Relaxed surfaces of Cu2ZnSiS4 (Pc)

Miller indices refer to the conventional cell with roughly a = 6.1 Å, b = 6.4 Å, c = 9.6 Å, beta = 129.7°. A slab's termination, or an adsorbate's site, needn't be the most stable one. Unless it was free, the lattice is the bulk crystal's, which may come from another functional.

A (010) slab with CO added as an adsorbate (1 C, 8 Cu, 1 O, 16 S, 4 Si and 4 Zn atoms), relaxed in r2SCAN with the first 16 atoms held:
34
Lattice="6.1118 0 0 -0.0038 7.3739 0 0 0 24.7083" pbc="T T F"
S 3.769 1.782 5.747
S 3.741 5.616 5.706
Cu 5.815 5.541 6.4
Zn 5.885 1.832 6.455
S 0.979 7.331 6.684
Si 3.153 7.35 6.735
Cu 3.135 3.723 6.884
S 0.836 3.737 7.067
Cu 0.014 0.023 8.784
S 3.835 0.07 8.801
S 4.025 3.686 9.035
Si 0.057 3.737 9.077
S 0.771 1.932 10.001
Cu 3.048 1.862 10
S 0.746 5.525 10.03
Zn 3.095 5.586 9.972
S 3.803 1.835 12.178
Zn 0.04 1.892 12.232
S 3.83 5.637 12.208
Cu 6.107 5.552 12.211
S 0.97 0.002 13.182
Si 3.111 0.061 13.151
S 0.785 3.748 13.396
Cu 3.076 3.729 13.381
S 3.873 0.018 15.162
Cu 0.063 7.37 15.325
S 4.044 3.526 15.464
Si 0.116 3.618 15.458
Zn 2.855 5.428 15.685
S 0.738 5.422 16.438
S 0.741 1.889 16.467
Cu 3.029 1.75 16.566
C 3.659 1.467 18.261
O 4.001 1.347 19.335

A (010) slab (8 Cu, 16 S, 4 Si and 4 Zn atoms), relaxed in HSE06+D4 with the first 16 atoms held:
32
Lattice="6.1118 0 0 -0.0038 7.3739 0 0 0 24.7083" pbc="T T F"
S 3.769 1.782 5.747
S 3.741 5.616 5.706
Cu 5.815 5.541 6.4
Zn 5.885 1.832 6.455
S 0.979 7.331 6.684
Si 3.153 7.35 6.735
Cu 3.135 3.723 6.884
S 0.836 3.737 7.067
Cu 0.014 0.023 8.784
S 3.835 0.07 8.801
S 4.025 3.686 9.035
Si 0.057 3.737 9.077
S 0.771 1.932 10.001
Cu 3.048 1.862 10
S 0.746 5.525 10.03
Zn 3.095 5.586 9.972
S 3.816 1.814 12.172
Zn 0.045 1.899 12.224
Cu 6.099 5.548 12.208
S 3.817 5.63 12.192
S 0.992 0.007 13.143
Si 3.118 0.044 13.114
S 0.771 3.748 13.4
Cu 3.07 3.699 13.373
S 3.882 0.04 15.108
Cu 0.081 0.039 15.284
Si 0.09 3.663 15.444
S 4.042 3.649 15.486
Cu 2.756 1.851 15.813
Zn 2.832 5.52 15.768
S 0.702 5.454 16.431
S 0.661 1.944 16.482

A (010) slab with CO added as an adsorbate (1 C, 8 Cu, 1 O, 16 S, 4 Si and 4 Zn atoms), relaxed in HSE06+D4 with the first 16 atoms held:
34
Lattice="6.1118 0 0 -0.0038 7.3739 0 0 0 24.7083" pbc="T T F"
S 3.769 1.782 5.747
S 3.741 5.616 5.706
Cu 5.815 5.541 6.4
Zn 5.885 1.832 6.455
S 0.979 7.331 6.684
Si 3.153 7.35 6.735
Cu 3.135 3.723 6.884
S 0.836 3.737 7.067
Cu 0.014 0.023 8.784
S 3.835 0.07 8.801
S 4.025 3.686 9.035
Si 0.057 3.737 9.077
S 0.771 1.932 10.001
Cu 3.048 1.862 10
S 0.746 5.525 10.03
Zn 3.095 5.586 9.972
S 3.819 1.814 12.169
Zn 0.045 1.892 12.222
Cu 6.105 5.55 12.21
S 3.823 5.644 12.194
S 0.994 0.008 13.149
Si 3.119 0.055 13.127
Cu 3.078 3.706 13.341
S 0.782 3.742 13.388
S 3.868 0.011 15.122
Cu 0.075 0.002 15.28
S 4.055 3.535 15.433
Si 0.109 3.622 15.428
Zn 2.86 5.43 15.681
S 0.727 1.907 16.444
S 0.734 5.412 16.409
Cu 3.013 1.763 16.502
C 3.723 1.434 18.205
O 4.132 1.256 19.237

A (010) slab with H added as an adsorbate (8 Cu, 1 H, 16 S, 4 Si and 4 Zn atoms, net moment 0.7 μB), relaxed in r2SCAN with the first 16 atoms held:
33
Lattice="6.1118 0 0 -0.0038 7.3739 0 0 0 24.7083" pbc="T T F"
S 3.769 1.782 5.747
S 3.741 5.616 5.706
Cu 5.815 5.541 6.4
Zn 5.885 1.832 6.455
S 0.979 7.331 6.684
Si 3.153 7.35 6.735
Cu 3.135 3.723 6.884
S 0.836 3.737 7.067
Cu 0.014 0.023 8.784
S 3.835 0.07 8.801
S 4.025 3.686 9.035
Si 0.057 3.737 9.077
S 0.771 1.932 10.001
Cu 3.048 1.862 10
S 0.746 5.525 10.03
Zn 3.095 5.586 9.972
S 3.798 1.795 12.168
Zn 0.026 1.877 12.248
Cu 6.105 5.548 12.217
S 3.826 5.607 12.197
Si 3.132 0.017 13.193
S 0.973 7.358 13.182
S 0.777 3.741 13.365
Cu 3.065 3.69 13.359
S 3.87 0.027 15.181
Cu 0.048 7.366 15.344
Si 0.08 3.698 15.438
S 4.015 3.77 15.431
Cu 2.827 1.924 15.768
S 0.733 1.928 16.419
S 0.748 5.439 16.425
Zn 3.079 5.525 16.783
H 3.663 5.993 18.113

A (010) slab with H added as an adsorbate (8 Cu, 1 H, 16 S, 4 Si and 4 Zn atoms, net moment 1 μB), relaxed in r2SCAN with the first 16 atoms held:
33
Lattice="6.1118 0 0 -0.0038 7.3739 0 0 0 24.7083" pbc="T T F"
S 3.769 1.782 5.747
S 3.741 5.616 5.706
Cu 5.815 5.541 6.4
Zn 5.885 1.832 6.455
S 0.979 7.331 6.684
Si 3.153 7.35 6.735
Cu 3.135 3.723 6.884
S 0.836 3.737 7.067
Cu 0.014 0.023 8.784
S 3.835 0.07 8.801
S 4.025 3.686 9.035
Si 0.057 3.737 9.077
S 0.771 1.932 10.001
Cu 3.048 1.862 10
S 0.746 5.525 10.03
Zn 3.095 5.586 9.972
S 3.802 1.832 12.179
Zn 0.039 1.896 12.235
S 3.828 5.621 12.205
Cu 6.106 5.551 12.211
Si 3.114 0.048 13.138
S 0.972 0.002 13.182
Cu 3.064 3.715 13.398
S 0.774 3.752 13.408
S 3.889 0.035 15.146
Cu 0.075 0.033 15.328
S 4.018 3.606 15.482
Si 0.085 3.663 15.47
Zn 2.836 5.497 15.778
Cu 2.861 1.771 16.282
S 0.651 1.924 16.506
S 0.706 5.46 16.46
H 3.27 1.365 17.689

A (010) slab with H added as an adsorbate (8 Cu, 1 H, 16 S, 4 Si and 4 Zn atoms, net moment 1 μB), relaxed in r2SCAN with the first 16 atoms held:
33
Lattice="6.1118 0 0 -0.0038 7.3739 0 0 0 24.7083" pbc="T T F"
S 3.769 1.782 5.747
S 3.741 5.616 5.706
Cu 5.815 5.541 6.4
Zn 5.885 1.832 6.455
S 0.979 7.331 6.684
Si 3.153 7.35 6.735
Cu 3.135 3.723 6.884
S 0.836 3.737 7.067
Cu 0.014 0.023 8.784
S 3.835 0.07 8.801
S 4.025 3.686 9.035
Si 0.057 3.737 9.077
S 0.771 1.932 10.001
Cu 3.048 1.862 10
S 0.746 5.525 10.03
Zn 3.095 5.586 9.972
S 3.808 1.844 12.163
Zn 0.046 1.878 12.244
Cu 0.014 5.598 12.224
S 3.833 5.6 12.181
Si 3.173 0.041 13.116
S 1.022 0.019 13.264
Cu 3.029 3.723 13.391
S 0.73 3.759 13.422
S 4.096 7.342 15.032
S 3.911 3.555 15.514
Si 6.09 3.721 15.457
Cu 0.658 0.15 15.637
Zn 2.827 5.55 15.779
Cu 2.758 1.567 16.077
S 0.677 5.441 16.515
H 2.13 0.227 16.735
S 0.616 2.151 16.674

A (010) slab with H added as an adsorbate (8 Cu, 1 H, 16 S, 4 Si and 4 Zn atoms, net moment 1 μB), relaxed in HSE06+D4 with the first 16 atoms held:
33
Lattice="6.1118 0 0 -0.0038 7.3739 0 0 0 24.7083" pbc="T T F"
S 3.769 1.782 5.747
S 3.741 5.616 5.706
Cu 5.815 5.541 6.4
Zn 5.885 1.832 6.455
S 0.979 7.331 6.684
Si 3.153 7.35 6.735
Cu 3.135 3.723 6.884
S 0.836 3.737 7.067
Cu 0.014 0.023 8.784
S 3.835 0.07 8.801
S 4.025 3.686 9.035
Si 0.057 3.737 9.077
S 0.771 1.932 10.001
Cu 3.048 1.862 10
S 0.746 5.525 10.03
Zn 3.095 5.586 9.972
S 3.798 1.771 12.177
Zn 0.013 1.873 12.206
S 3.812 5.61 12.192
Cu 6.098 5.585 12.2
S 1.003 0.006 13.179
Si 3.153 0.004 13.17
S 0.739 3.737 13.327
Cu 3.034 3.685 13.325
S 3.842 7.372 15.171
Si 0.017 3.692 15.346
Cu 0.076 7.331 15.312
S 3.982 3.761 15.405
Cu 2.784 1.902 15.748
S 0.669 1.912 16.322
S 0.721 5.366 16.395
Zn 3.085 5.509 16.752
H 3.587 5.995 18.123

A (010) slab with H added as an adsorbate (8 Cu, 1 H, 16 S, 4 Si and 4 Zn atoms, net moment 1 μB), relaxed in HSE06+D4 with the first 16 atoms held:
33
Lattice="6.1118 0 0 -0.0038 7.3739 0 0 0 24.7083" pbc="T T F"
S 3.769 1.782 5.747
S 3.741 5.616 5.706
Cu 5.815 5.541 6.4
Zn 5.885 1.832 6.455
S 0.979 7.331 6.684
Si 3.153 7.35 6.735
Cu 3.135 3.723 6.884
S 0.836 3.737 7.067
Cu 0.014 0.023 8.784
S 3.835 0.07 8.801
S 4.025 3.686 9.035
Si 0.057 3.737 9.077
S 0.771 1.932 10.001
Cu 3.048 1.862 10
S 0.746 5.525 10.03
Zn 3.095 5.586 9.972
S 3.816 1.818 12.17
Zn 0.045 1.897 12.225
S 3.819 5.628 12.19
Cu 6.104 5.551 12.21
S 1 0.011 13.149
Si 3.124 0.047 13.106
S 0.763 3.746 13.402
Cu 3.061 3.7 13.364
S 3.907 0.006 15.092
Cu 0.11 0.052 15.293
Si 0.075 3.664 15.442
S 4.017 3.58 15.467
Zn 2.843 5.482 15.766
Cu 2.867 1.695 16.29
S 0.7 5.449 16.426
S 0.645 1.955 16.499
H 3.026 0.969 17.622

A (010) slab with H added as an adsorbate (8 Cu, 1 H, 16 S, 4 Si and 4 Zn atoms, net moment 0.6 μB), relaxed in RPBE with the first 20 atoms held:
33
Lattice="6.2277 0 0 -0.0034 7.5412 0 0 0 24.9238" pbc="T T F"
S 3.844 1.803 5.75
S 3.811 5.763 5.704
Cu 5.923 5.661 6.398
Zn 6 1.867 6.474
S 1.008 7.492 6.676
Si 3.217 7.517 6.757
Cu 3.218 3.812 6.874
S 0.843 3.821 7.103
Cu 0.002 0.011 8.8
S 3.896 0.075 8.853
Si 0.056 3.824 9.141
S 4.109 3.774 9.098
Cu 3.106 1.914 10.083
S 0.776 1.993 10.075
S 0.751 5.638 10.106
Zn 3.159 5.713 10.057
S 3.867 1.867 12.318
Cu 6.218 5.685 12.34
S 3.888 5.764 12.349
Zn 0.047 1.942 12.366
S 1.008 0.003 13.323
Si 3.196 0.052 13.342
S 0.773 3.845 13.539
Cu 3.107 3.801 13.561
S 3.937 0.046 15.357
Cu 0.055 0.02 15.549
Si 0.068 3.791 15.643
S 4.085 3.857 15.658
Cu 2.871 1.964 15.973
S 0.739 2.005 16.638
S 0.729 5.56 16.646
Zn 3.088 5.604 17.087
H 3.694 6.112 18.413

A (010) slab with H added as an adsorbate (8 Cu, 1 H, 16 S, 4 Si and 4 Zn atoms, net moment 1 μB), relaxed in RPBE with the first 20 atoms held:
33
Lattice="6.2277 0 0 -0.0034 7.5412 0 0 0 24.9238" pbc="T T F"
S 3.844 1.803 5.75
S 3.811 5.763 5.704
Cu 5.923 5.661 6.398
Zn 6 1.867 6.474
S 1.008 7.492 6.676
Si 3.217 7.517 6.757
Cu 3.218 3.812 6.874
S 0.843 3.821 7.103
Cu 0.002 0.011 8.8
S 3.896 0.075 8.853
Si 0.056 3.824 9.141
S 4.109 3.774 9.098
Cu 3.106 1.914 10.083
S 0.776 1.993 10.075
S 0.751 5.638 10.106
Zn 3.159 5.713 10.057
S 3.867 1.867 12.318
Cu 6.218 5.685 12.34
S 3.888 5.764 12.349
Zn 0.047 1.942 12.366
S 0.998 0.007 13.329
Si 3.172 0.055 13.287
S 0.775 3.843 13.571
Cu 3.11 3.785 13.593
S 3.951 0.04 15.328
Cu 0.09 0.053 15.541
S 4.102 3.689 15.703
Si 0.085 3.751 15.663
Zn 2.888 5.621 15.966
Cu 2.91 1.809 16.536
S 0.657 1.992 16.723
S 0.718 5.572 16.665
H 3.23 1.356 17.973

A (010) slab with H added as an adsorbate (8 Cu, 1 H, 16 S, 4 Si and 4 Zn atoms), relaxed in RPBE with the first 20 atoms held:
33
Lattice="6.2277 0 0 -0.0034 7.5412 0 0 0 24.9238" pbc="T T F"
S 3.844 1.803 5.75
S 3.811 5.763 5.704
Cu 5.923 5.661 6.398
Zn 6 1.867 6.474
S 1.008 7.492 6.676
Si 3.217 7.517 6.757
Cu 3.218 3.812 6.874
S 0.843 3.821 7.103
Cu 0.002 0.011 8.8
S 3.896 0.075 8.853
Si 0.056 3.824 9.141
S 4.109 3.774 9.098
Cu 3.106 1.914 10.083
S 0.776 1.993 10.075
S 0.751 5.638 10.106
Zn 3.159 5.713 10.057
S 3.867 1.867 12.318
Cu 6.218 5.685 12.34
S 3.888 5.764 12.349
Zn 0.047 1.942 12.366
Si 3.21 0.054 13.292
S 1.031 0.02 13.402
S 0.726 3.848 13.595
Cu 3.07 3.802 13.584
S 4.138 7.527 15.248
S 3.98 3.633 15.728
Si 6.188 3.812 15.66
Cu 0.605 0.148 15.844
Zn 2.867 5.658 15.976
Cu 2.747 1.611 16.244
S 0.675 5.551 16.729
H 2.021 0.207 16.785
S 0.616 2.222 16.888

A (010) slab with H added as an adsorbate (8 Cu, 1 H, 16 S, 4 Si and 4 Zn atoms), relaxed in RPBE with the first 20 atoms held:
33
Lattice="6.2277 0 0 -0.0034 7.5412 0 0 0 24.9238" pbc="T T F"
S 3.844 1.803 5.75
S 3.811 5.763 5.704
Cu 5.923 5.661 6.398
Zn 6 1.867 6.474
S 1.008 7.492 6.676
Si 3.217 7.517 6.757
Cu 3.218 3.812 6.874
S 0.843 3.821 7.103
Cu 0.002 0.011 8.8
S 3.896 0.075 8.853
Si 0.056 3.824 9.141
S 4.109 3.774 9.098
Cu 3.106 1.914 10.083
S 0.776 1.993 10.075
S 0.751 5.638 10.106
Zn 3.159 5.713 10.057
S 3.867 1.867 12.318
Cu 6.218 5.685 12.34
S 3.888 5.764 12.349
Zn 0.047 1.942 12.366
S 1.004 0.023 13.323
Si 3.192 0.048 13.287
S 0.79 3.845 13.526
Cu 3.085 3.749 13.66
Cu 6.119 6.862 15.174
S 3.914 7.509 15.35
Si 0.158 3.535 15.727
S 4.117 3.624 15.747
Zn 2.829 5.516 15.95
Cu 2.92 1.806 16.377
S 0.693 5.447 16.745
S 1.062 1.842 17.594
H 1.378 2.884 18.406

A (010) slab with H added as an adsorbate (8 Cu, 1 H, 16 S, 4 Si and 4 Zn atoms, net moment 1 μB), relaxed in RPBE with the first 20 atoms held:
33
Lattice="6.2277 0 0 -0.0034 7.5412 0 0 0 24.9238" pbc="T T F"
S 3.844 1.803 5.75
S 3.811 5.763 5.704
Cu 5.923 5.661 6.398
Zn 6 1.867 6.474
S 1.008 7.492 6.676
Si 3.217 7.517 6.757
Cu 3.218 3.812 6.874
S 0.843 3.821 7.103
Cu 0.002 0.011 8.8
S 3.896 0.075 8.853
Si 0.056 3.824 9.141
S 4.109 3.774 9.098
Cu 3.106 1.914 10.083
S 0.776 1.993 10.075
S 0.751 5.638 10.106
Zn 3.159 5.713 10.057
S 3.867 1.867 12.318
Cu 6.218 5.685 12.34
S 3.888 5.764 12.349
Zn 0.047 1.942 12.366
S 1.003 0.024 13.324
Si 3.189 0.047 13.285
S 0.793 3.846 13.518
Cu 3.095 3.734 13.668
Cu 6.113 6.85 15.171
S 3.907 7.5 15.351
Si 0.179 3.508 15.71
S 4.134 3.596 15.755
Zn 2.852 5.491 15.941
Cu 2.915 1.788 16.4
S 0.708 5.42 16.719
S 1.08 1.868 17.656
H 1.394 2.966 18.387

A (010) slab (8 Cu, 16 S, 4 Si and 4 Zn atoms), relaxed in RPBE with the first 20 atoms held:
32
Lattice="6.2277 0 0 -0.0034 7.5412 0 0 0 24.9238" pbc="T T F"
S 3.844 1.803 5.75
S 3.811 5.763 5.704
Cu 5.923 5.661 6.398
Zn 6 1.867 6.474
S 1.008 7.492 6.676
Si 3.217 7.517 6.757
Cu 3.218 3.812 6.874
S 0.843 3.821 7.103
Cu 0.002 0.011 8.8
S 3.896 0.075 8.853
Si 0.056 3.824 9.141
S 4.109 3.774 9.098
Cu 3.106 1.914 10.083
S 0.776 1.993 10.075
S 0.751 5.638 10.106
Zn 3.159 5.713 10.057
S 3.867 1.867 12.318
Cu 6.218 5.685 12.34
S 3.888 5.764 12.349
Zn 0.047 1.942 12.366
S 0.997 0.003 13.326
Si 3.171 0.053 13.282
S 0.78 3.847 13.571
Cu 3.112 3.774 13.628
S 3.959 0.055 15.32
Cu 0.105 0.049 15.55
S 4.125 3.725 15.749
Si 0.106 3.752 15.668
Cu 2.808 1.896 16.019
Zn 2.888 5.642 15.953
S 0.7 1.997 16.721
S 0.731 5.579 16.674
